Relaxed surfaces of Ba2ThTaO6 (I4/m)

Miller indices refer to the conventional cell with roughly a = 6.0 Å, c = 8.6 Å. A slab's termination, or an adsorbate's site, needn't be the most stable one. Unless it was free, the lattice is the bulk crystal's, which may come from another functional.

A (001) slab (12 Ba, 36 O, 6 Ta and 6 Th atoms), relaxed in r2SCAN:
60
Lattice="8.6056 0 0 0 8.6056 0 0 0 28.829" pbc="T T F"
Ba 6.454 2.151 8.013
Ba 6.454 6.454 8.022
O 4.777 4.309 8.267
O 8.131 8.6 8.267
Th 0.107 4.305 10.032
Th 4.196 8.603 10.032
Ta 8.549 0.002 10.054
Ta 4.36 4.301 10.054
O 8.439 2.027 10.243
O 4.469 2.276 10.243
O 1.911 0.037 10.278
O 2.391 4.266 10.278
O 4.392 6.323 10.27
O 8.516 6.585 10.27
O 6.463 4.343 10.362
O 6.445 8.565 10.362
O 8.505 0.019 12.197
Ba 2.151 2.151 12.205
Ba 6.454 2.151 12.17
O 4.404 4.284 12.197
Ba 2.151 6.454 12.21
Ba 6.454 6.454 12.179
O 4.175 0.009 12.396
O 0.127 4.293 12.396
Ta 4.254 0 14.414
Th 8.561 0.006 14.414
O 6.221 0.291 14.414
O 3.949 1.985 14.414
O 0.354 2.318 14.414
O 6.688 4.011 14.414
Ta 0.049 4.302 14.414
Th 4.348 4.297 14.414
O 2.043 4.618 14.414
O 8.356 6.28 14.414
O 4.552 6.628 14.414
O 2.26 8.29 14.414
O 4.175 0.009 16.433
O 0.127 4.293 16.433
O 8.505 0.019 16.632
Ba 2.151 2.151 16.624
O 4.404 4.284 16.632
Ba 2.151 6.454 16.619
Ba 6.454 2.151 16.659
Ba 6.454 6.454 16.65
O 6.463 4.343 18.467
O 6.445 8.565 18.467
O 1.911 0.037 18.551
O 8.439 2.027 18.586
O 4.469 2.276 18.586
O 2.391 4.266 18.551
O 4.392 6.323 18.559
O 8.516 6.585 18.559
Ta 8.549 0.002 18.775
Th 0.107 4.305 18.797
Ta 4.36 4.301 18.775
Th 4.196 8.603 18.797
O 4.777 4.309 20.562
O 8.131 8.6 20.562
Ba 6.454 2.151 20.816
Ba 6.454 6.454 20.807

A (001) slab (12 Ba, 36 O, 6 Ta and 6 Th atoms), relaxed in r2SCAN with the first 20 atoms held:
60
Lattice="8.6056 0 0 0 8.6056 0 0 0 26.7946" pbc="T T F"
O 4.303 0 12.243
O 0 4.303 12.243
Ba 2.151 2.151 12.38
Ba 6.454 2.151 12.38
Ba 2.151 6.454 12.38
Ba 6.454 6.454 12.38
O 0 0 12.517
O 4.303 4.303 12.517
Ta 0 0 14.552
Th 4.303 0 14.552
O 2.01 0.263 14.552
O 8.343 2.01 14.552
O 4.566 2.292 14.552
O 2.292 4.04 14.552
Th 0 4.303 14.552
Ta 4.303 4.303 14.552
O 6.313 4.566 14.552
O 4.04 6.313 14.552
O 0.263 6.595 14.552
O 6.595 8.343 14.552
Ba 2.094 4.307 7.118
Ba 2.209 8.594 7.118
O 4.573 4.304 7.994
O 8.334 8.591 7.994
Ba 6.453 2.152 8.143
Ba 6.458 6.454 8.099
O 4.58 0.023 8.262
O 8.328 4.283 8.262
O 1.92 4.475 10.147
O 2.383 8.432 10.146
Ta 4.354 0.01 10.161
Th 4.259 4.311 10.151
Ta 8.554 4.293 10.161
Th 0.045 8.598 10.151
O 8.259 6.284 10.332
O 4.65 6.625 10.331
O 6.375 0.215 10.364
O 4.268 1.996 10.38
O 0.034 2.307 10.377
O 6.534 4.089 10.364
O 4.232 4.347 16.61
O 0.074 8.564 16.611
O 4.423 0.048 16.781
Ba 2.148 2.149 16.8
Ba 6.453 2.148 16.803
O 8.488 4.253 16.784
Ba 2.151 6.455 16.836
Ba 6.451 6.454 16.809
O 4.253 2.034 18.597
O 0.043 2.27 18.611
O 6.524 4.302 18.598
O 6.386 8.603 18.588
Ta 0.059 4.343 18.715
O 8.598 6.294 18.715
O 4.306 6.613 18.712
Ta 4.236 8.56 18.718
O 2.006 4.307 18.751
O 2.293 8.601 18.754
Th 8.53 0.057 18.965
Th 4.371 4.24 18.961

A (101) slab (12 Ba, 36 O, 6 Ta and 6 Th atoms), relaxed in r2SCAN with the first 22 atoms held:
60
Lattice="6.0851 0 0 0 10.6054 0 0 0 30.7513" pbc="T T F"
Ta 0 0.066 12.884
Ta 3.043 5.368 12.884
O 4.65 4.659 13.896
O 1.608 9.962 13.896
O 0 1.732 14.051
Ba 3.043 1.844 14.13
O 3.043 7.034 14.051
Ba 0 7.147 14.13
O 1.807 4.446 14.2
O 4.849 9.749 14.2
Th 0 3.623 15.376
Th 3.043 8.925 15.376
Ba 0 0.098 16.622
O 4.278 2.799 16.551
Ba 3.043 5.401 16.622
O 1.236 8.102 16.551
O 3.043 0.211 16.7
O 0 5.513 16.7
O 1.435 2.586 16.856
O 4.477 7.888 16.856
Ta 3.043 1.877 17.868
Ta 0 7.18 17.868
Ba 3.295 7.155 7.682
O 5.503 5.562 8.24
Ta 0.089 3.838 8.504
O 1.876 3.506 8.783
Ba 0.142 10.359 9.188
O 2.731 0.17 9.35
O 5.182 2.445 9.256
O 1.624 7.909 9.328
O 4.701 8.274 9.3
Th 3.062 1.981 10.272
Th 6.075 6.881 10.259
Ba 3.066 8.929 11.339
O 1.25 1.104 11.678
O 4.326 6.269 11.714
O 0.051 9.034 11.775
O 4.51 0.852 11.894
Ba 0.035 3.524 11.907
O 3.066 3.614 11.927
O 1.399 6.016 12.003
O 4.686 1.229 18.748
O 3.019 3.631 18.824
Ba 6.05 3.721 18.844
O 1.575 6.393 18.857
O 1.759 0.976 19.037
O 6.034 8.817 18.977
O 4.835 6.141 19.073
Ba 3.019 8.921 19.412
Th 0.01 0.364 20.492
Th 3.023 5.264 20.479
O 3.354 7.075 21.402
O 4.461 9.942 21.424
O 0.903 4.8 21.495
O 1.384 9.576 21.451
Ba 5.943 7.491 21.564
O 4.21 3.74 21.969
Ta 5.996 3.408 22.247
O 0.582 1.683 22.511
Ba 2.79 0.09 23.07
